Relaxed surfaces of Pt7Ag3 (Amm2)

Miller indices refer to the conventional cell with roughly a = 4.0 Å, b = 4.0 Å, c = 19.9 Å. A slab's termination, or an adsorbate's site, needn't be the most stable one. Unless it was free, the lattice is the bulk crystal's, which may come from another functional.

A (115) slab (15 Ag and 35 Pt atoms), relaxed in r2SCAN with the first 10 atoms held:
50
Lattice="5.6472 0 0 1.3525 12.1386 0 0 0 23.6522" pbc="T T F"
Ag 1.424 0.826 11.832
Pt 4.247 0.805 11.817
Ag 5.647 3.235 11.819
Pt 1.4 5.698 11.844
Pt 4.224 5.678 11.83
Pt 2.8 8.115 11.836
Pt 5.623 8.056 11.794
Ag 1.376 10.532 11.829
Pt 4.2 10.5 11.806
Pt 2.824 3.29 11.858
Ag 5.579 1.611 7.046
Ag 5.657 6.541 7.021
Ag 1.377 4.075 7.081
Pt 2.778 1.584 7.279
Pt 4.164 4.126 7.274
Pt 2.87 6.599 7.325
Pt 1.38 8.985 7.334
Pt 4.195 8.957 7.27
Pt 2.772 11.327 7.302
Pt 5.537 11.276 7.283
Pt 5.635 0.013 9.504
Pt 1.347 2.442 9.467
Ag 4.215 2.451 9.515
Ag 2.76 4.841 9.527
Pt 5.614 4.917 9.492
Pt 1.372 7.269 9.528
Ag 2.808 0.024 9.577
Pt 4.24 7.296 9.569
Pt 2.795 9.657 9.588
Pt 5.617 9.731 9.591
Ag 2.835 1.607 14.07
Pt 1.421 4.071 14.08
Pt 4.254 4.081 14.053
Pt 2.818 6.46 14.086
Pt 5.682 6.524 14.111
Ag 4.182 8.922 14.132
Ag 5.612 11.335 14.143
Pt 5.657 1.633 14.154
Pt 1.394 8.875 14.157
Pt 2.746 11.307 14.188
Pt 5.65 4.774 16.322
Pt 4.303 7.177 16.347
Pt 2.82 0.065 16.374
Pt 1.452 2.486 16.354
Pt 4.201 2.465 16.375
Pt 2.872 4.841 16.369
Pt 5.605 9.638 16.368
Ag 5.635 0.026 16.603
Ag 1.457 7.23 16.612
Ag 2.816 9.699 16.593

A (001) slab (6 Ag and 14 Pt atoms), relaxed in r2SCAN with the first 8 atoms held:
20
Lattice="3.9764 0 0 0 4.0099 0 0 0 32.199" pbc="T T F"
Pt 1.988 0 13.103
Ag 0 2.005 13.142
Pt 0 0 15.098
Ag 1.988 2.005 15.124
Ag 1.988 0 17.075
Pt 0 2.005 17.143
Pt 0 0 19.094
Pt 1.988 2.005 19.07
Ag 0 0 7.053
Pt 1.988 2.005 7.421
Pt 1.988 0 9.234
Pt 0 2.005 9.188
Pt 1.988 2.005 11.112
Pt 0 0 11.184
Pt 1.988 0 21.048
Pt 0 2.005 20.982
Pt 0 0 22.975
Ag 1.988 2.005 23.006
Pt 1.988 0 24.836
Ag 0 2.005 25.117

A (113) slab (12 Ag and 28 Pt atoms), relaxed in r2SCAN with the first 16 atoms held:
40
Lattice="5.6472 0 0 -1.4474 10.7451 0 0 0 24.2786" pbc="T T F"
Pt 2.824 7.245 10.306
Pt 0 7.312 10.334
Pt 1.424 4.931 10.849
Pt 4.247 4.953 10.859
Ag 2.847 2.541 11.36
Pt 0.024 2.603 11.387
Pt 1.447 0.167 11.879
Ag 4.271 0.191 11.889
Pt 4.247 8.523 12.39
Ag 1.424 8.559 12.405
Pt 0.024 6.132 12.901
Pt 2.847 6.199 12.929
Pt 4.271 3.818 13.444
Pt 1.447 3.84 13.454
Ag 0.047 1.428 13.955
Pt 2.871 1.491 13.982
Ag 1.225 10.618 7.114
Pt 4.028 10.53 7.36
Pt -0.121 8.257 7.794
Pt 2.737 8.285 7.797
Pt 4.2 6.003 8.247
Pt 1.379 6.05 8.298
Ag 0.01 3.658 8.56
Pt 2.867 3.751 8.829
Pt 4.167 1.36 9.107
Ag 1.371 1.353 9.163
Pt 1.352 9.692 9.785
Ag 4.179 9.695 9.885
Ag 0.028 9.827 14.43
Pt 2.824 9.79 14.532
Pt 1.431 7.386 15.128
Ag 4.239 7.402 15.132
Pt 2.832 5.014 15.463
Pt 0.046 5.082 15.511
Pt 1.415 2.778 16.021
Pt 4.316 2.796 15.999
Pt 0.071 0.463 16.495
Ag 2.905 0.522 16.728
Pt 0.036 8.916 16.933
Ag 2.855 8.831 17.169

A (100) slab (9 Ag and 21 Pt atoms), relaxed in r2SCAN with the first 10 atoms held:
30
Lattice="3.9764 0 0 -1.9882 9.8752 0 0 0 24.4248" pbc="T T F"
Pt 1.988 1.919 11.21
Pt 0 3.88 11.21
Ag 1.988 5.899 11.21
Pt 0 7.877 11.21
Pt 1.988 9.871 11.21
Pt 0 1.992 13.215
Pt 1.988 3.904 13.215
Pt 0 5.831 13.215
Ag 1.988 7.851 13.215
Ag 0 9.832 13.215
Ag 1.988 5.895 7.02
Pt 0 0.04 7.241
Pt 0 8 7.218
Pt 1.988 1.912 7.322
Pt 0 3.789 7.355
Pt 0 5.889 9.129
Pt 1.988 3.967 9.208
Ag 1.988 7.824 9.161
Ag 0 9.807 9.245
Pt 0 1.939 9.277
Pt 0 3.912 15.102
Pt 1.988 1.865 15.192
Ag 1.988 5.977 15.193
Pt 1.988 9.813 15.34
Pt 0 7.926 15.371
Pt 0 2.112 17.058
Pt 1.988 3.92 17.097
Pt 0 5.715 17.105
Ag 1.988 0.074 17.39
Ag 1.988 7.754 17.396
